Relaxed point defects in TiBiSrO3F3 (Pc)

Each is one defect in a periodic cell, named by the atoms that it adds and removes. Nearby atoms may have rearranged, and its site needn't be the most stable one. Unless it was free, the lattice is the bulk crystal's, which may come from another functional.

One interstitial H atom (Bi8F24HO24Sr8Ti8, charge +1), loosely relaxed in r2SCAN+rVV10:
73
Lattice="-8.2901 -5.4316 0.252 8.2901 -5.4316 -0.252 -3.3996 0 10.4258" pbc="T T T"
F 4.245 -2.806 -0.085
Bi 2.352 -4.015 0.232
Bi -5.964 -4.063 0.515
O 1.662 -7.302 0.711
O 1.68 -1.829 0.745
O -0.807 -2.935 1.047
O -0.856 -8.355 1.112
Sr 5.124 -6.817 1.492
O -0.288 -5.656 1.662
Sr -2.984 -6.758 1.754
O -0.428 -0.344 1.814
F 5.511 -4.452 1.91
F -2.731 -4.362 2.155
F 3.136 -5.418 2.271
F 3.34 -8.083 2.527
Ti -0.789 -4.037 2.494
H -0.792 -0.969 2.484
Ti -0.916 -9.312 2.636
F -5.03 -5.439 2.559
F -4.812 -8.09 2.78
Bi 1.481 -6.826 2.876
Bi -6.592 -6.908 3.222
O 0.791 -9.013 3.316
O 0.853 -3.603 3.295
O -1.601 -2.39 3.608
O -1.73 -7.924 3.684
Sr 4.458 -4.088 4.206
O -1.183 -10.57 4.335
O -1.12 -5.176 4.289
Sr -3.856 -4.02 4.411
F 4.681 -6.491 4.484
F -3.591 -6.42 4.766
F 2.334 -5.413 4.905
Ti -1.655 -1.348 5.12
Ti -1.661 -6.741 5.174
F -5.93 -5.417 5.15
F -5.744 -8.174 5.318
F -5.76 -2.784 5.381
Bi 0.657 -4.02 5.482
Bi -7.61 -4.019 5.751
O -0.031 -7.281 5.891
O -0.01 -1.809 5.89
O -2.524 -8.336 6.321
O -2.485 -2.924 6.273
Sr 3.589 -6.811 6.765
O -1.951 -5.663 6.867
O -2.021 -0.248 6.914
Sr -4.698 -6.813 7.034
F 3.828 -4.415 7.084
F -4.42 -4.41 7.336
F 1.456 -5.439 7.49
Ti -2.527 -9.48 7.734
F 1.678 -8.081 7.705
Ti -2.488 -4.041 7.71
F -6.786 -5.425 7.753
F -6.602 -8.08 7.957
Bi -0.191 -6.863 8.09
Bi -8.473 -6.827 8.318
O -0.888 -9.057 8.527
O -0.855 -3.576 8.494
O -3.391 -7.979 8.922
O -3.343 -2.538 8.895
Sr 2.737 -4.063 9.365
O -2.785 -5.232 9.467
O -2.871 -10.643 9.583
Sr -5.561 -4.051 9.599
F 2.996 -6.475 9.692
F -5.278 -6.439 9.928
F 0.603 -5.456 10.077
Ti -3.347 -6.806 10.322
Ti -3.356 -1.442 10.335
F -7.657 -5.448 10.356
F -7.482 -2.819 10.539

One interstitial H atom (Bi8F24HO24Sr8Ti8, charge -1), loosely relaxed in r2SCAN+rVV10:
73
Lattice="-8.2901 -5.4316 0.252 8.2901 -5.4316 -0.252 -3.3996 0 10.4258" pbc="T T T"
F -4.076 -2.857 0.2
Bi 2.348 -4.056 0.254
Bi -5.999 -4.025 0.511
O 1.653 -7.301 0.686
O 1.603 -1.97 0.851
O -0.862 -8.326 1.084
O -0.891 -2.927 1.079
Sr 5.316 -6.824 1.491
O -0.231 -0.205 1.631
O -0.262 -5.657 1.662
Sr -3.035 -6.839 1.793
F 5.536 -4.434 1.848
F -2.771 -4.478 2.158
F 3.16 -5.419 2.268
Ti -0.812 -9.504 2.491
F 3.385 -8.033 2.525
F -5.168 -5.424 2.516
Ti -0.839 -4.045 2.489
F -4.899 -8.063 2.795
Bi 1.473 -6.821 2.861
Bi -6.834 -6.853 3.178
O 0.803 -9 3.296
O 0.79 -3.591 3.301
O -1.721 -7.963 3.687
O -1.752 -2.536 3.671
O -1.16 -10.642 4.237
Sr 4.444 -4.064 4.152
O -1.119 -5.219 4.277
Sr -3.879 -4.03 4.407
F 4.674 -6.433 4.531
F -3.607 -6.412 4.71
F 2.3 -5.455 4.86
Ti -1.681 -6.812 5.106
F -5.963 -5.408 5.14
F 2.537 -2.808 5.07
Ti -1.66 -1.393 5.101
F -5.789 -2.803 5.384
Bi 0.642 -4.023 5.466
Bi -7.666 -4.045 5.722
O -0.012 -1.866 5.781
O -0.049 -7.298 5.903
O -2.565 -8.312 6.294
O -2.524 -2.869 6.309
Sr 3.53 -6.824 6.758
O -1.971 -5.644 6.867
Sr -4.725 -6.82 6.961
F 3.846 -4.444 6.977
O -10.18 -5.613 7.142
F -4.428 -4.448 7.241
F 1.461 -5.445 7.488
Ti -2.534 -9.483 7.72
F 1.631 -8.053 7.725
F -6.751 -5.332 7.711
Ti -2.532 -4.031 7.725
F -6.518 -8.159 7.895
Bi -0.258 -6.8 8.053
Bi -8.473 -6.84 8.366
O -0.922 -8.981 8.535
O -0.882 -3.595 8.5
O -3.447 -7.892 8.874
O -3.537 -2.652 8.866
H -1.76 -1.303 9.25
Sr 2.767 -4.07 9.339
O -3.042 -10.455 9.471
O -2.796 -5.215 9.488
F 3.041 -6.469 9.635
Sr -5.581 -4.027 9.579
F -5.322 -6.397 9.979
F 0.651 -5.47 10.093
Ti -3.24 -1.373 10.197
Ti -3.389 -6.801 10.321
F -7.742 -5.479 10.312
F 0.823 -2.793 10.295

One interstitial H atom (Bi8F24HO24Sr8Ti8, atomic moments summing to 0.9 μB), loosely relaxed in r2SCAN+rVV10:
73
Lattice="-8.2901 -5.4316 0.252 8.2901 -5.4316 -0.252 -3.3996 0 10.4258" pbc="T T T"
F 4.23 -2.829 -0.11
Ti -0.093 -1.579 0.08
Bi 2.33 -4.088 0.23
F -4.042 -2.866 0.23
Bi -5.907 -4.011 0.527
O 1.699 -7.301 0.691
O 1.629 -1.931 0.731
O -0.823 -8.345 1.064
O -0.954 -2.926 1.066
Sr 5.26 -6.818 1.577
O -0.212 -5.635 1.59
O -0.291 -0.235 1.609
Sr -3.021 -6.846 1.781
F 5.524 -4.425 1.847
F -2.749 -4.485 2.198
F 3.153 -5.431 2.284
Ti -0.838 -9.487 2.537
F 3.37 -8.076 2.529
F -5.135 -5.406 2.493
Ti -0.831 -4.087 2.601
F -4.898 -8.041 2.792
Bi 1.473 -6.843 2.865
Bi -6.778 -6.827 3.126
O 0.822 -9.043 3.299
O 0.831 -3.551 3.293
O -1.685 -7.976 3.658
O -1.695 -2.546 3.718
Sr 4.426 -4.064 4.131
O -1.007 -5.264 4.211
O -1.14 -10.663 4.267
Sr -3.881 -4.036 4.433
F 4.679 -6.442 4.493
F -3.572 -6.412 4.678
F 2.311 -5.447 4.867
Ti -1.652 -6.809 5.099
F -5.945 -5.44 5.142
F 2.553 -2.794 5.12
Ti -1.685 -1.406 5.16
F -5.783 -2.799 5.385
Bi 0.677 -4.014 5.464
Bi -7.659 -4.057 5.715
O -0.031 -7.317 5.896
O -0.013 -1.839 5.915
O -2.557 -8.297 6.238
O -2.551 -2.88 6.304
Sr 3.56 -6.835 6.775
O -1.945 -5.631 6.801
Sr -4.682 -6.794 6.993
F 3.849 -4.434 7.022
O -1.976 -0.222 6.973
F -4.451 -4.42 7.297
F 1.472 -5.41 7.469
Ti -2.548 -9.327 7.702
F -6.781 -5.438 7.743
Ti -2.526 -4.038 7.749
F 1.658 -8.053 7.754
F -6.556 -8.09 7.958
Bi -0.233 -6.783 8.045
Bi -8.415 -6.88 8.332
O -0.897 -8.974 8.521
O -0.855 -3.606 8.488
H -2.546 -0.438 8.614
O -3.414 -8.024 8.876
O -3.402 -2.601 8.92
O -2.76 -5.284 9.409
Sr 2.748 -4.075 9.363
O -11.146 -5.337 9.645
Sr -5.578 -4.087 9.582
F 2.952 -6.465 9.666
F -5.294 -6.463 9.924
F 0.622 -5.485 10.097
F -7.663 -5.451 10.346
Ti -3.374 -6.832 10.401
